Relaxed structures from a DFT study of these cases:
- the O-O pair (interstitial O) in Co (Fm-3m); 108-site supercell
- interstitial O in Co (Fm-3m); 108-site supercell

They can include metastable forms, forms that only their symmetry keeps from distorting, and reference structures, such as a clean host or a free molecule. Many lattices were held, and may come from another functional. Learned potentials proposed many of the starting structures, and made any amorphous part.

A supercell with interstitial O and interstitial O (108 Co and 2 O atoms, net moment 193.1 μB), relaxed in r2SCAN:
110
Lattice="0 -10.5386 0 -10.5386 0 0 0 0 -10.5386" pbc="T T T"
Co -10.511 -7.021 -10.526
Co -7.034 -7.019 -10.533
Co -8.777 -5.259 -10.536
Co -1.752 -5.242 -10.526
Co -10.528 -3.508 -10.536
Co -1.75 -1.765 -10.533
Co -3.522 -8.792 -8.952
Co -10.511 -8.794 -8.804
Co -7.041 -8.79 -8.803
Co -8.769 -7.019 -8.791
Co -5.303 -7.003 -8.803
Co -1.735 -7.004 -8.803
Co -10.525 -5.256 -8.787
Co -7.034 -5.254 -8.789
Co -3.525 -5.241 -8.804
Co -8.778 -3.508 -8.791
Co -5.284 -3.505 -8.791
Co -1.75 -3.5 -8.791
Co -10.523 -1.765 -8.789
Co -7.031 -1.762 -8.789
Co -3.52 -1.772 -8.803
Co -8.774 -0.014 -8.791
Co -5.293 -0.024 -8.805
Co -1.733 -0.033 -8.803
Co -8.773 -8.791 -7.033
Co -5.433 -8.782 -7.031
O -3.506 -8.775 -7.029
Co -1.576 -8.805 -7.041
Co -10.499 -7.009 -7.047
Co -7.044 -7.006 -7.039
Co -3.536 -6.845 -7.041
Co -8.776 -5.252 -7.033
Co -5.301 -5.242 -7.032
Co -1.739 -5.23 -7.047
Co -10.521 -3.507 -7.033
Co -7.038 -3.506 -7.031
Co -3.522 -3.504 -7.033
Co -8.775 -1.769 -7.031
Co -5.292 -1.77 -7.031
Co -1.737 -1.775 -7.039
Co -3.513 -0.164 -7.031
Co -10.511 -0.032 -7.032
Co -7.039 -0.022 -7.031
Co -1.725 -6.994 -5.427
Co -10.493 -8.809 -5.271
Co -7.042 -8.79 -5.257
Co -8.766 -7.018 -5.282
Co -5.315 -6.998 -5.267
Co -7.037 -5.252 -5.272
Co -10.511 -5.242 -5.287
Co -3.54 -5.224 -5.271
Co -8.776 -3.507 -5.267
Co -5.286 -3.502 -5.267
Co -1.749 -3.497 -5.282
Co -10.522 -1.767 -5.272
Co -7.032 -1.763 -5.272
Co -3.521 -1.773 -5.257
Co -8.771 -0.017 -5.267
Co -5.297 -0.028 -5.251
Co -1.729 -0.045 -5.267
Co -3.544 -8.814 -5.111
Co -1.733 -8.963 -3.498
Co -8.764 -8.801 -3.499
Co -5.309 -8.799 -3.492
Co -10.375 -7.025 -3.508
Co -7.035 -7.017 -3.505
Co -3.694 -7.003 -3.498
O -1.763 -7.033 -3.509
Co -8.769 -5.247 -3.507
Co -5.297 -5.237 -3.507
Co -1.756 -5.105 -3.508
Co -10.516 -3.499 -3.507
Co -7.033 -3.5 -3.507
Co -3.532 -3.495 -3.499
Co -8.769 -1.763 -3.507
Co -5.287 -1.763 -3.506
Co -1.748 -1.765 -3.505
Co -10.507 -0.028 -3.507
Co -7.032 -0.017 -3.506
Co -3.53 -0.04 -3.492
Co -5.283 -0.013 -1.752
Co -10.505 -8.805 -1.735
Co -7.039 -8.789 -1.748
Co -3.535 -8.804 -1.735
Co -8.767 -7.018 -1.735
Co -5.297 -7.014 -1.735
Co -7.033 -5.255 -1.747
Co -10.515 -5.246 -1.734
Co -3.536 -5.236 -1.735
Co -8.777 -3.507 -1.749
Co -5.285 -3.504 -1.75
Co -1.749 -3.498 -1.735
Co -10.524 -1.764 -1.747
Co -7.03 -1.761 -1.748
Co -3.519 -1.769 -1.748
Co -8.774 -0.016 -1.75
Co -1.745 -0.028 -1.735
Co -1.747 -7.016 -1.587
Co -8.774 -8.789 -0.005
Co -5.297 -8.787 -0.013
Co -1.734 -8.804 0
Co -3.535 -7.003 0
Co -5.284 -5.255 0
Co -7.032 -3.507 0
Co -3.52 -3.505 -0.005
Co -8.776 -1.762 0
Co -5.28 -1.761 -0.003
Co -10.524 -0.015 0
Co -7.031 -0.01 -0.003
Co -3.517 -0.028 -0.013

A supercell with interstitial O and interstitial O (108 Co and 2 O atoms, net moment 192.8 μB), relaxed in r2SCAN:
110
Lattice="0 -10.5386 0 -10.5386 0 0 0 0 -10.5386" pbc="T T T"
Co -3.655 -8.924 -9.075
Co -7.091 -8.781 -8.858
Co -3.512 -1.822 -8.858
Co -10.507 -8.808 -8.809
Co -8.799 -7.012 -8.796
Co -5.327 -6.972 -8.836
Co -1.698 -6.967 -8.84
Co 0 -5.269 -8.783
Co -7.052 -5.248 -8.805
Co -3.538 -5.238 -8.809
Co -8.786 -3.516 -8.798
Co -5.293 -3.513 -8.806
Co -1.743 -3.529 -8.796
Co -10.517 -1.782 -8.805
Co -7.048 -1.779 -8.799
Co -5.323 -0.054 -8.84
Co -1.703 -0.058 -8.836
Co -8.782 -0.024 -8.806
O -2.795 -8.064 -7.744
Co -5.562 -8.64 -7.168
Co -3.371 -0.293 -7.168
Co -5.296 -1.788 -7.051
Co -7.057 -0.027 -7.051
Co -8.782 -8.782 -7.026
Co -10.507 -6.999 -7
Co -7.091 -6.95 -7.026
Co -8.795 -5.244 -7.026
Co -5.345 -5.204 -7.025
Co -1.73 -5.238 -7
Co -10.513 -3.525 -7.026
Co -7.051 -3.5 -7.026
Co -3.513 -3.513 -7.026
Co -8.77 -1.782 -7.026
Co -1.681 -1.822 -7.026
Co -10.473 -0.076 -7.025
Co -1.463 -8.924 -6.883
Co -3.655 -6.733 -6.883
O -4.231 -9.5 -6.308
Co -10.516 -5.247 -5.253
Co -8.779 -3.509 -5.253
Co -5.283 -3.496 -5.256
Co -7.026 -1.757 -5.269
Co -8.766 -0.014 -5.256
Co -10.473 -8.783 -5.193
Co -7.057 -8.757 -5.242
Co -8.782 -7.002 -5.246
Co -5.323 -6.968 -5.216
Co -1.703 -6.972 -5.211
Co -7.047 -5.243 -5.247
Co -3.514 -5.204 -5.193
Co -1.733 -3.513 -5.246
Co -10.513 -1.778 -5.247
Co -3.487 -1.788 -5.242
Co -5.328 -0.058 -5.211
Co -1.699 -0.054 -5.216
Co -3.371 -8.64 -4.976
Co -8.77 -8.782 -3.487
Co -5.296 -8.757 -3.482
Co -10.517 -7.003 -3.487
Co -7.048 -7.009 -3.49
Co -8.782 -5.253 -3.496
Co -5.292 -5.243 -3.492
Co -1.734 -5.248 -3.487
Co -10.522 -3.513 -3.496
Co -7.033 -3.502 -3.506
Co -3.513 -3.5 -3.487
Co -8.772 -1.763 -3.506
Co -5.27 -1.757 -3.513
Co -1.74 -1.779 -3.49
Co -10.513 -0.022 -3.492
Co -7.026 -0.001 -3.513
Co -3.487 -0.027 -3.482
Co -1.681 -8.781 -3.447
Co -3.512 -6.95 -3.447
Co -7.051 -8.782 -1.769
Co -3.513 -8.782 -1.756
Co -8.786 -7.009 -1.753
Co -5.293 -7.002 -1.756
Co -7.042 -5.253 -1.756
Co -8.782 -3.513 -1.756
Co -5.286 -3.509 -1.76
Co -1.74 -3.516 -1.753
Co -10.522 -1.773 -1.756
Co -7.033 -1.763 -1.767
Co -3.513 -1.782 -1.769
Co -8.779 -0.016 -1.76
Co -5.283 -0.014 -1.773
Co -1.733 -0.024 -1.756
Co -10.513 -8.782 -1.744
Co -1.743 -7.012 -1.74
Co -10.532 -5.262 -1.746
Co -3.513 -5.244 -1.744
Co -5.345 -8.783 -0.066
Co -3.514 -0.076 -0.066
Co -8.795 -8.782 -0.026
Co -1.73 -8.808 -0.031
Co -7.052 -7.003 -0.021
Co -3.538 -6.999 -0.031
Co 0 -7.025 0
Co -8.793 -5.262 -0.007
Co -1.756 -5.269 0
Co -5.286 -5.247 -0.022
Co -10.532 -3.523 -0.007
Co -7.042 -3.513 -0.016
Co -3.513 -3.525 -0.026
Co -8.782 -1.773 -0.016
Co -5.292 -1.778 -0.026
Co -1.734 -1.782 -0.021
Co -10.516 -0.017 -0.022
Co -7.047 -0.022 -0.026
